Trigonal FrICl2 from first principles

The starting structure is a guess, made by putting other elements into another crystal's structure, with its cell estimated from like compounds, by learned potentials and a fit to DFT's volumes.

The geometry is from HSE06 (our DFT code, 480 eV cutoff) under symmetry constraints. Single-point runs followed with LAK (VASP). Values from r2SCAN (our DFT code) and the machine-learned potential PET-MAD-S 1.6+D3(BJ) follow a separate relaxation.

Computing times, on virtual CPUs of a shared AMD EPYC server
Method | k-points | One run
HSE06 (our DFT code) | 6×6×6 | 60 s on 4 CPUs
HSE06 (VASP) | 3×3×3 | not given
r2SCAN (our DFT code) | 6×6×6 | 41 s on 1 CPU
LAK (VASP) | 6×6×6 | not given
PET-MAD-S 1.6+D3(BJ) | n/a | under 1 s on 1 CPU
One run is the wall time to compute the 4-atom cell from scratch, at fixed geometry with those k-points, plus any analysis of its bands, orbitals and charges, which differs between methods. Semilocal runs correct the energies, forces and stresses of HSE06 (VASP) for a coarse k-mesh, and a single run's time leaves them out.

Spin-orbit coupling is left out of the properties listed below, though the crystal holds I. The formation energy's elemental references include the I2 molecule.

data_FrICl2
_symmetry_space_group_name_H-M 'R-3m'
_symmetry_Int_Tables_number 166
_cell_length_a 6.587
_cell_length_b 6.587
_cell_length_c 12.528
_cell_angle_alpha 90
_cell_angle_beta 90
_cell_angle_gamma 120
loop_
_atom_site_label
_atom_site_fract_x
_atom_site_fract_y
_atom_site_fract_z
Cl1 0 0 0.2972
I1 0 0 0.5
Fr1 0 0 0

Band gap (eV): HSE06 gives 3.48, r2SCAN gives 2.55, LAK gives 2.81
Formation energy (eV/atom): HSE06 gives −1.193, r2SCAN gives −1.355, PET-MAD-S 1.6+D3(BJ) gives −1.509
Volume per atom (Å³): HSE06 gives 39.23, r2SCAN gives 37.57, PET-MAD-S 1.6+D3(BJ) gives 34.43
Bulk modulus (GPa): PET-MAD-S 1.6+D3(BJ) gives 23
Harmonic-mean electron mass (m_e): r2SCAN gives 0.909, LAK gives 0.775
Harmonic-mean hole mass (m_e): r2SCAN gives 1.58, LAK gives 1.70
Shear modulus (GPa): PET-MAD-S 1.6+D3(BJ) gives 11

In HSE06 the gap is indirect.

At 0 K, PBEsol in our DFT code finds no imaginary vibration at the zone centre.